Relaxed structures from a DFT study of an O vacancy near the interface of HfO2/SiO2 on Si(110)

They can include metastable forms and reference structures, such as a clean host or a free molecule. Learned potentials proposed many of the starting structures, and made any amorphous part.

A periodic cell (H8Hf68O259Si244, charge +1, net moment 1 μB), relaxed in HSE06:
579
Lattice="10.8885 11.549 0 -10.8885 11.549 0 -0.6497 0.8591 35.8661" pbc="T T T"
Si 2.384 5.866 0.187
Si 2.386 17.41 0.185
Si -2.882 6.01 0.293
Si 1.159 7.92 0.331
Si -4.192 7.984 0.271
Si 6.698 7.983 0.268
Si -8.351 9.867 0.256
Si 2.531 9.869 0.254
Si -3.002 10.047 0.348
Si 7.887 10.047 0.338
Si -2.883 17.556 0.29
Si 1.164 19.465 0.327
Si -4.138 15.519 0.361
Si 6.755 15.52 0.364
Si 1.097 3.951 0.548
Si -4.403 11.939 0.535
Si 6.488 11.94 0.529
Si -2.795 13.605 0.526
Si 8.098 13.605 0.523
Si -8.314 13.694 0.473
Si 2.576 13.695 0.474
Si 1.096 15.499 0.549
Si -9.662 11.779 0.571
Si 1.223 11.783 0.568
Si 3.911 5.975 2.09
Si 3.913 17.522 2.09
Si -5.599 7.918 2.19
Si 5.289 7.92 2.188
Si -7.015 9.809 2.235
Si 3.872 9.81 2.228
Si -1.566 5.992 2.283
Si -0.184 7.93 2.292
Si -1.575 9.867 2.276
Si -5.555 15.628 2.278
Si 5.339 15.628 2.281
Si -1.567 17.54 2.28
Si -0.183 19.478 2.287
Si -1.573 21.416 2.268
Si -1.46 2.109 2.426
Si -5.725 11.766 2.411
Si 5.164 11.766 2.402
Si -6.973 13.738 2.383
Si -1.465 13.657 2.429
Si 3.917 13.739 2.383
Si -0.133 0.181 2.461
Si -0.209 4.069 2.451
Si -0.135 11.731 2.459
Si -0.212 15.616 2.451
Si 2.573 6.003 4.116
Si 2.574 17.549 4.115
Si -2.899 6.011 4.213
Si -4.287 7.908 4.163
Si 1.171 7.907 4.213
Si 6.599 7.91 4.163
Si -8.338 9.809 4.207
Si -2.912 9.824 4.214
Si 2.55 9.809 4.201
Si 7.975 9.824 4.204
Si 6.623 11.75 4.237
Si -4.248 15.634 4.227
Si 6.645 15.635 4.229
Si -2.904 17.56 4.205
Si 1.175 19.454 4.207
Si 1.191 4.105 4.307
Si -9.658 11.747 4.318
Si -4.267 11.747 4.25
Si 1.23 11.748 4.313
Si -8.366 13.72 4.269
Si -2.925 13.682 4.261
Si 2.524 13.721 4.269
Si 7.968 13.682 4.258
Si 1.19 15.652 4.306
Si -1.548 6.006 6.139
Si 3.895 5.997 6.093
Si -5.627 7.908 6.094
Si -0.17 7.912 6.149
Si 5.258 7.911 6.095
Si -6.971 9.829 6.134
Si -1.549 9.828 6.146
Si 3.915 9.833 6.127
Si 5.259 11.767 6.137
Si -5.627 15.626 6.128
Si 5.27 15.627 6.133
Si 3.899 17.543 6.091
Si -1.551 17.552 6.128
Si -0.176 19.46 6.138
Si -1.552 21.378 6.136
Si -1.54 2.147 6.178
Si -0.186 4.085 6.213
Si -5.628 11.763 6.156
Si -0.189 11.76 6.165
Si 10.698 11.758 6.17
Si -6.974 13.697 6.154
Si -1.545 13.693 6.18
Si 3.915 13.704 6.155
Si -0.192 15.631 6.21
Si -2.918 6.006 8.043
Si -4.298 7.912 8.021
Si 6.583 7.912 8.028
Si -9.69 11.761 8.043
Si 1.201 11.768 8.036
Si 6.611 11.777 8.049
Si -2.935 17.55 8.02
Si 1.219 19.474 8.034
Si 1.192 4.068 8.124
Si 2.554 5.987 8.059
Si 1.206 7.927 8.056
Si -8.323 9.849 8.073
Si -2.931 9.83 8.066
Si 2.556 9.848 8.059
Si 7.949 9.831 8.05
Si -4.28 11.768 8.077
Si -8.341 13.695 8.065
Si -2.913 13.694 8.108
Si 2.549 13.703 8.07
Si 7.985 13.698 8.105
Si -4.279 15.613 8.053
Si 1.181 15.619 8.126
Si 6.623 15.622 8.057
Si 2.554 17.53 8.056
Si -1.479 6.02 9.893
Si -5.664 7.91 9.938
Si 5.201 7.916 9.937
Si -0.206 11.751 9.884
Si 5.233 11.778 9.945
Si -1.51 17.56 9.878
Si -0.186 19.489 9.916
Si -0.206 23.299 9.898
Si -1.501 2.148 10.019
Si -0.174 4.092 10.047
Si 3.883 5.953 10.027
Si -0.153 7.947 9.965
Si -1.557 9.844 9.978
Si -6.999 9.853 10.043
Si 3.874 9.858 10.025
Si -5.642 11.78 9.997
Si -7.033 13.696 10.014
Si -1.517 13.683 10.021
Si 3.869 13.715 10.017
Si -5.627 15.59 9.981
Si -0.197 15.634 10.048
Si 5.285 15.606 9.992
Si 3.895 17.505 10.014
Si -1.567 21.397 9.965
Si -4.177 7.89 11.73
Si -2.916 17.574 11.708
Si -2.786 6.029 11.79
Si 6.622 7.928 11.783
Si -9.796 11.754 11.804
Si 1.1 11.755 11.779
Si 6.63 11.817 11.81
Si -8.546 13.739 11.849
Si -4.088 15.564 11.776
Si 6.83 15.626 11.784
Si 1.29 19.429 11.789
Si 1.234 7.901 11.867
Si -2.893 9.858 11.929
Si 7.975 9.86 11.906
Si -4.267 11.792 11.894
Si 2.354 13.734 11.854
Si 2.52 5.965 11.985
Si -8.377 9.879 12.002
Si 2.509 9.876 11.98
Si -2.804 13.627 11.998
Si 8.053 13.655 11.958
Si 2.544 17.477 11.983
Si 1.005 4.091 12.098
Si 1.008 15.635 12.083
Si -0.41 19.333 13.29
Si -5.55 15.666 13.511
Si 5.361 15.669 13.518
Si -5.461 7.987 13.631
Si 5.15 12.02 13.578
Si -7.083 13.901 13.596
Si 3.825 13.921 13.597
Si 5.33 8.045 13.714
Si -0.156 11.732 13.73
Si -5.787 11.979 13.665
Si -1.73 17.487 13.711
Si -0.226 23.36 13.72
Si -1.596 6.048 13.802
Si 4.043 6.026 13.801
Si -0.081 7.86 13.769
Si -1.44 9.721 13.818
Si -6.772 9.864 13.768
Si 4.071 9.985 13.775
Si 4.069 17.57 13.799
Si -1.459 21.312 13.831
Si -1.771 1.967 14.101
Si -0.466 4.026 14.096
Si -1.679 13.475 14.134
Si -0.427 15.573 14.099
O 1.158 11.849 14.755
H 5.91 12.278 14.802
H -2.639 17.827 14.838
H -2.582 6.23 14.902
O -4.453 8.308 14.882
O -9.918 12.07 14.852
H -5.088 12.273 14.917
O 6.337 8.357 14.972
O -7.624 14.358 15.112
O 3.295 14.36 15.126
O 0.827 8.029 15.156
O -5.274 15.518 15.171
O 5.633 15.534 15.183
O 3.497 5.493 15.291
O -2.105 9.332 15.285
O 3.509 17.047 15.294
O -2.14 20.874 15.26
O -6.95 9.412 15.365
O 3.845 9.917 15.409
O -2.659 13.034 15.404
O 8.224 13.067 15.438
O 0.333 15.975 15.534
O 0.282 4.266 15.563
Si -6.793 15.594 15.831
O 0.765 21.275 15.793
Si -3.596 9.204 15.912
Si 7.267 9.253 15.936
Si 4.119 15.601 15.851
O 0.6 18.561 16.009
O -4.031 10.766 16.068
O 6.861 10.818 16.078
Si -9.642 11.25 16.191
Si 1.143 11.663 16.353
Si 0.889 8.746 16.595
O 0.331 10.276 16.603
Si -3.275 12.107 16.617
O -8.114 11.189 16.683
Si 7.595 12.155 16.659
Si 0.231 17.097 16.681
Si 0.975 19.97 16.73
Si -7.388 9.754 16.865
Si 3.399 10.062 16.934
O 2.599 11.476 17.022
O 0.413 12.936 17
Si -0.079 4.3 17.128
O 2.398 8.804 17.168
O -3.721 8.457 17.318
O -1.271 17.097 17.325
O 2.49 20.075 17.271
O -1.474 5.094 17.403
O 7.216 8.526 17.353
O -6.834 15.454 17.412
O 4.067 15.489 17.437
O -10.39 11.877 17.455
O -4.361 12.921 17.521
O 6.494 12.964 17.549
O -2.101 11.63 17.621
O -0.264 2.788 17.652
O 0 7.956 17.654
O 8.728 11.661 17.7
O 1.201 16.859 17.943
O -0.054 20.177 17.926
O 1.055 5.044 18.001
O -6.352 9.89 18.092
O 4.501 10.02 18.118
Si 0.542 1.629 18.411
Si 0.428 13.641 18.458
O -3.817 5.819 18.628
O -3.701 17.446 18.559
Si -2.232 5.64 18.698
Si -2.111 17.347 18.67
O -8.908 13.646 18.992
O 1.947 13.89 19.016
O -1.882 7.238 19.07
Si -4.335 13.312 19.103
Si 6.511 13.338 19.136
Hf -4 7.881 19.162
Si -0.388 7.911 19.203
O -1.831 18.917 19.189
Hf -3.989 19.473 19.176
O -3.526 14.673 19.304
Hf -7.192 15.221 19.33
O 7.33 14.684 19.368
Hf 3.666 15.256 19.359
Si -0.397 19.679 19.402
Hf -1.723 11.076 19.462
Si 1.227 5.396 19.592
O 4.819 7.928 19.626
Hf 9.094 11.169 19.572
O -0.092 12.563 19.629
Si 1.303 17.134 19.563
O -6.077 7.905 19.676
Si -6.63 9.479 19.661
Si 4.245 9.497 19.654
O -0.181 1.071 19.783
O 2.808 5.476 19.819
O -3.132 9.571 19.849
O -5.832 13.581 19.753
O 5.007 13.609 19.765
O 0.556 6.84 19.948
O -0.484 9.35 19.939
O 7.714 9.613 19.916
O 2.875 17.14 19.851
O 0.654 18.586 19.922
O -3.574 12.127 19.953
O 7.235 12.145 20.008
O -1.829 16.51 20.021
O -1.883 4.942 20.116
O 2.745 9.782 20.127
O -8.116 9.803 20.153
O -0.531 21.05 20.223
O 0.597 15.953 20.385
O -5.82 16.348 20.397
O 0.554 4.218 20.47
O 5.03 16.311 20.526
O -5.606 10.141 20.71
Hf -3.846 16.086 20.654
Hf -3.886 4.528 20.751
O 5.221 10.115 20.781
O -4.165 6.696 21.001
O -4.147 18.252 20.972
Hf -9.286 13.032 21.116
Hf 1.641 12.973 21.053
O -7.858 14.486 21.108
O 3.005 14.487 21.139
Hf 4.53 6.636 21.403
Hf 4.492 18.181 21.419
O -1.808 11.236 21.492
Hf -3.935 10.752 21.59
O 8.987 11.303 21.615
Hf 6.902 10.733 21.664
O -7.716 12.035 21.836
O 3.202 12.014 21.798
Hf -0.784 4.63 21.938
Hf -0.753 16.154 21.882
O 3.125 7.945 22
O 0.753 11.171 21.967
Hf -6.278 13.631 21.981
Hf 4.595 13.652 22
O -4.486 14.626 22.026
O 3.09 19.506 22.027
O -1.328 7.414 22.093
Hf 2.518 9.976 22.135
O -10.159 11.232 22.063
O 6.397 14.597 22.085
O -1.315 19.016 22.104
Hf -0.869 9.393 22.214
Hf -8.403 10.001 22.164
Hf -0.904 21.005 22.346
O -2.756 16.561 22.444
O -2.806 5.017 22.536
O -3.07 9.19 22.581
O -5.204 11.991 22.613
O -1.451 2.884 22.746
O 5.665 12.01 22.659
O -1.43 14.391 22.662
O -3.079 20.74 22.663
O 3.457 5.557 22.76
Hf -3.142 7.107 22.811
O 1.02 13.69 22.79
O 3.412 17.118 22.8
Hf -3.115 18.636 22.798
O 1.02 2.205 22.862
O 0.569 5.532 22.941
O 0.979 8.752 22.923
O 0.534 17.079 22.939
O 0.963 20.335 22.991
O -5.268 7.384 23.094
O 5.642 7.387 23.07
Hf -0.731 12.395 23.209
Hf -0.745 0.911 23.293
Hf 1.817 6.955 23.433
Hf 1.788 18.513 23.451
O -7.105 14.432 23.714
Hf -3.3 14.418 23.721
O 3.756 14.439 23.728
O -7.089 10.004 23.759
O 3.799 9.994 23.765
O -2.651 12.485 23.824
Hf 7.566 14.45 23.792
O -1.071 10.464 23.869
O 8.236 12.542 23.959
O -1.067 22.098 23.988
O -4.879 16.219 24.419
O 5.984 16.217 24.475
Hf -6.842 16.379 24.515
Hf 4.017 16.388 24.545
Hf -5.996 8.471 24.619
Hf 4.917 8.472 24.613
O -4.59 10.099 24.616
O 6.284 10.13 24.643
Hf -5.905 11.654 24.568
Hf 4.948 11.669 24.595
Hf 1.901 13.847 24.726
O -2.523 18.182 24.724
O -2.549 6.713 24.757
O 3.372 7.082 24.807
O -4.818 13.398 24.779
O 6.039 13.41 24.841
Hf -8.948 13.848 24.755
O 3.344 18.648 24.829
O -10.673 12.742 25.048
O 0.191 12.696 24.987
O 3.109 12.327 25.25
O 2.121 4.28 25.256
O 0.714 6.781 25.344
O -7.734 12.312 25.263
O 2.09 15.826 25.269
O 0.699 18.333 25.344
Hf -2.597 10.499 25.389
Hf 8.263 10.558 25.45
O -2.918 15.03 25.614
O -2.945 3.515 25.687
Hf -3.734 5.443 26.036
O -5.025 7.073 26.005
O -1.169 9.184 25.981
Hf -3.725 16.954 25.996
O -4.992 18.616 25.981
O -1.301 20.675 25.974
Hf -1.064 7.309 26.109
Hf -1.092 18.822 26.11
O -2.001 12.004 26.442
O 8.935 12.018 26.517
O 3.932 5.393 26.643
O -6.366 9.227 26.59
O 4.517 9.198 26.577
O -5.597 11.793 26.625
O 5.196 11.791 26.649
Hf -4.417 13.85 26.731
O 3.888 16.963 26.664
Hf 1.785 5.663 26.798
Hf 6.43 13.903 26.774
Hf 1.752 17.229 26.81
O -9.245 13.607 26.905
O 1.585 13.601 26.874
Hf -0.105 12.063 27.034
O -3.505 9.82 27.061
O 7.343 9.921 27.132
Hf -10.958 12.09 27.076
O -6.451 14.089 27.201
O 4.4 14.117 27.225
O -2.279 6.125 27.326
O -2.308 17.658 27.326
Hf 4.483 7.314 27.448
O -9.139 10.828 27.386
O 1.735 10.834 27.364
Hf -7.612 12.337 27.415
Hf 3.231 12.357 27.416
O -4.624 15.781 27.391
O 6.225 15.831 27.437
Hf -6.432 7.341 27.466
O 0.181 4.678 27.582
O 2.467 7.527 27.597
O 0.136 16.222 27.568
O 2.447 19.098 27.602
Hf -5.144 10.197 27.909
Hf 5.67 10.208 27.929
O -0.109 7.418 27.975
O -0.115 18.951 27.97
Hf 1.136 9.033 28.263
Hf 1.12 20.586 28.281
Hf -6.447 15.714 28.42
Hf 4.383 15.745 28.44
O -0.387 1.778 28.509
O 2.503 4.551 28.47
O -0.482 10.453 28.481
O 6.825 13.13 28.516
O -4.043 13.162 28.515
O -0.436 13.301 28.462
O 2.443 16.108 28.479
O -0.484 22.008 28.491
Hf 1.079 3.055 28.722
Hf 1.021 14.595 28.689
O -5.539 8.505 28.937
O 5.317 8.494 28.936
Hf -1.095 5.675 28.984
O -6.571 11.426 29.009
O 4.257 11.436 29.027
Hf -1.125 17.217 28.987
O -5.935 17.593 29.015
O 4.883 17.622 29.043
O -8.227 13.37 29.275
O 2.617 13.392 29.265
O -2.611 4.621 29.724
O -2.824 11.284 29.67
O 8.072 11.289 29.729
O -2.639 16.171 29.744
Si -1.353 10.645 29.844
Si -1.345 22.201 29.863
Si -3.559 12.696 29.97
Si 7.311 12.691 29.981
O 0.221 4.354 30.146
O 1.758 8.952 30.069
O 0.182 15.877 30.136
O 1.753 20.507 30.082
O -6.187 14.828 30.324
O 4.673 14.85 30.332
O -1.632 9.181 30.365
O -1.602 20.73 30.376
O -1.153 6.747 30.646
Hf -5.529 7.235 30.643
Hf 5.369 7.217 30.628
Hf -6.763 12.671 30.593
Hf 4.092 12.698 30.594
O -2.542 13.74 30.635
O 8.322 13.747 30.636
O -1.159 18.29 30.647
O -0.455 11.5 30.872
O -4.839 12.444 30.911
O 6.015 12.452 30.907
O -0.426 23.048 30.882
O -3.661 7.573 31.023
O -3.66 19.139 31.009
Si -2.713 3.749 31.069
Si -2.715 15.287 31.083
Si -2.1 7.909 31.21
Si -2.097 19.461 31.21
O -6.894 8.405 31.395
O 3.996 8.376 31.385
Si 2.406 8.485 31.493
Si 2.402 20.044 31.506
O 0.439 2.329 31.657
Si 0.058 3.909 31.714
O 0.429 13.866 31.669
Si 0.05 15.446 31.712
Si -5.688 15.588 31.72
Si 5.194 15.608 31.723
O -6.039 17.135 31.697
O 4.839 17.155 31.714
O 1.787 7.051 31.921
O -4.094 15.435 31.899
O 6.791 15.468 31.874
O 1.797 18.602 31.924
O -1.496 4.087 32.107
O -7.578 11.775 32.137
O 3.283 11.8 32.138
Si -0.224 12.448 32.141
Si -11.09 12.459 32.143
O -1.498 15.632 32.12
O 1.097 4.672 32.683
O 2.009 9.521 32.654
O 1.1 16.219 32.663
O 1.993 21.073 32.668
O -1.909 8.323 32.763
O -6.464 14.665 32.829
O 4.431 14.675 32.832
O -1.916 19.863 32.767
O -1.61 12.655 32.942
O 9.297 12.663 32.94
Si -8.597 11.034 33.148
Si 2.277 11.032 33.142
O -10.008 11.808 33.132
O 0.851 11.777 33.125
Si 1.283 6.21 33.191
Si 1.285 17.752 33.185
O -0.182 6.633 33.692
O -0.181 18.176 33.684
Si -1.318 7.684 34.096
Si -1.316 19.225 34.096
O 2.267 6.428 34.484
Si -1.936 12.705 34.513
Si 8.956 12.704 34.509
Si -6.541 14.623 34.455
Si 4.35 14.628 34.457
O 2.265 17.964 34.483
O -8.138 10.934 34.714
O 2.737 10.935 34.707
O -2.477 6.896 34.901
H -5.741 8.813 34.947
H 5.146 8.811 34.945
O -2.724 11.341 34.914
O 8.158 11.342 34.898
O -2.753 14.045 34.936
O 8.141 14.046 34.931
O -8.082 14.634 34.94
O 2.809 14.635 34.941
O -2.471 18.436 34.904
O -0.647 8.84 35.011
O -5.864 13.257 35.019
O 5.028 13.259 35.013
O -5.78 15.97 34.963
O 5.109 15.974 34.968
O -0.643 20.382 35.007
O -0.523 12.809 35.248
O -0.528 1.246 35.258
H -0.501 4.634 35.281
H -0.501 16.182 35.281
